Relaxed structures: Ni(111) on LaScO3(001) (orthorhombic perovskite structure)

The metal film is strained to fit the substrate, and the learned potential PET-MAD placed it. DFT then relaxed the substrate's upper half and the film's two nearest planes, with the rest of the film rigid.

The substrate's slab alone (16 La, 48 O and 16 Sc atoms), relaxed in r2SCAN+rVV10:
80
Lattice="0 8.0714 0 -11.5515 0 0 0 0 29.2539" pbc="T T F"
O -7.838 4.114 5.5
O -2.062 4.114 5.5
O -7.838 8.003 5.502
O -2.063 8.003 5.502
O -11.281 2.022 5.806
O -5.505 2.022 5.806
La -8.867 2.023 6.149
La -3.091 2.023 6.149
La -8.854 6.058 6.321
La -3.079 6.058 6.321
Sc -6.022 0.083 6.372
Sc -0.246 0.083 6.372
Sc -6.022 3.96 6.371
Sc -0.246 3.96 6.371
O -11.402 6.058 6.53
O -5.627 6.058 6.53
O -9.921 0.295 7.516
O -4.145 0.295 7.516
O -9.921 3.757 7.514
O -4.145 3.757 7.514
O -6.885 0.357 8.128
O -1.109 0.357 8.128
O -6.886 3.684 8.126
O -1.11 3.684 8.126
O -8.427 6.056 8.607
O -2.651 6.056 8.607
La -11.298 2.021 9.157
La -5.522 2.021 9.157
Sc -8.675 4.042 9.165
Sc -2.899 4.042 9.165
La -5.967 6.056 9.18
La -0.192 6.056 9.18
Sc -8.675 8.07 9.166
Sc -2.899 8.07 9.166
O -8.848 2.02 9.693
O -3.073 2.02 9.693
O -10.371 4.453 10.339
O -4.596 4.453 10.339
O -10.371 7.654 10.339
O -4.596 7.654 10.339
O -7.475 4.5 10.844
O -1.699 4.5 10.844
O -7.476 7.611 10.845
O -1.7 7.611 10.845
O -5.98 2.019 11.5
O -0.204 2.019 11.5
Sc -5.795 4.046 12.024
Sc -0.02 4.046 12.024
La -8.857 6.056 12.012
La -3.081 6.056 12.012
Sc -5.795 8.064 12.024
Sc -0.02 8.064 12.024
La -8.422 2.02 12.051
La -2.646 2.02 12.051
O -11.313 6.055 12.599
O -5.537 6.055 12.599
O -9.79 0.365 13.073
O -4.014 0.365 13.073
O -9.79 3.674 13.074
O -4.014 3.674 13.074
O -7.053 0.292 13.664
O -1.277 0.292 13.664
O -7.054 3.746 13.662
O -1.278 3.746 13.662
O -8.521 6.055 14.688
O -2.745 6.055 14.688
Sc -8.921 0.08 14.826
Sc -3.146 0.08 14.826
Sc -8.922 3.959 14.826
Sc -3.146 3.959 14.826
La -5.974 6.056 14.879
La -0.198 6.056 14.879
La -5.985 2.019 15.023
La -0.209 2.019 15.023
O -8.398 2.02 15.382
O -2.622 2.02 15.382
O -10.74 4.107 15.689
O -4.965 4.107 15.689
O -10.74 8.003 15.69
O -4.964 8.003 15.69

The strained film alone (80 Ni atoms), relaxed in r2SCAN+rVV10:
80
Lattice="0 8.0714 0 -11.5515 0 0 0 0 29.2539" pbc="T T F"
Ni -9.273 1.193 17.751
Ni -6.962 1.193 17.751
Ni -4.652 1.193 17.751
Ni -2.342 1.193 17.751
Ni -0.031 1.193 17.751
Ni -10.428 3.211 17.751
Ni -8.117 3.211 17.751
Ni -5.807 3.211 17.751
Ni -3.497 3.211 17.751
Ni -1.187 3.211 17.751
Ni -9.273 5.228 17.751
Ni -6.962 5.228 17.751
Ni -4.652 5.228 17.751
Ni -2.342 5.228 17.751
Ni -0.031 5.228 17.751
Ni -10.428 7.246 17.751
Ni -8.117 7.246 17.751
Ni -5.807 7.246 17.751
Ni -3.497 7.246 17.751
Ni -1.187 7.246 17.751
Ni -10.428 1.871 19.801
Ni -8.118 1.871 19.801
Ni -5.808 1.871 19.801
Ni -3.498 1.871 19.801
Ni -1.187 1.871 19.801
Ni -9.273 3.889 19.801
Ni -6.963 3.889 19.801
Ni -4.653 3.889 19.801
Ni -2.342 3.889 19.801
Ni -0.032 3.889 19.801
Ni -10.428 5.907 19.801
Ni -8.118 5.907 19.801
Ni -5.808 5.907 19.801
Ni -3.498 5.907 19.801
Ni -1.187 5.907 19.801
Ni -9.273 7.924 19.801
Ni -6.963 7.924 19.801
Ni -4.653 7.924 19.801
Ni -2.342 7.924 19.801
Ni -0.032 7.924 19.801
Ni -10.428 0.532 21.851
Ni -8.118 0.532 21.851
Ni -5.807 0.532 21.851
Ni -3.497 0.532 21.851
Ni -1.187 0.532 21.851
Ni -9.273 2.549 21.851
Ni -6.963 2.549 21.851
Ni -4.652 2.549 21.851
Ni -2.342 2.549 21.851
Ni -0.032 2.549 21.851
Ni -10.428 4.567 21.851
Ni -8.118 4.567 21.851
Ni -5.807 4.567 21.851
Ni -3.497 4.567 21.851
Ni -1.187 4.567 21.851
Ni -9.273 6.585 21.851
Ni -6.963 6.585 21.851
Ni -4.652 6.585 21.851
Ni -2.342 6.585 21.851
Ni -0.032 6.585 21.851
Ni -9.273 1.204 23.853
Ni -6.963 1.204 23.853
Ni -4.652 1.204 23.853
Ni -2.342 1.204 23.853
Ni -0.032 1.204 23.853
Ni -10.428 3.222 23.853
Ni -8.118 3.222 23.853
Ni -5.807 3.222 23.853
Ni -3.497 3.222 23.853
Ni -1.187 3.222 23.853
Ni -9.273 5.24 23.853
Ni -6.963 5.24 23.853
Ni -4.652 5.24 23.853
Ni -2.342 5.24 23.853
Ni -0.032 5.24 23.853
Ni -10.428 7.258 23.853
Ni -8.118 7.258 23.853
Ni -5.807 7.258 23.853
Ni -3.497 7.258 23.853
Ni -1.187 7.258 23.853
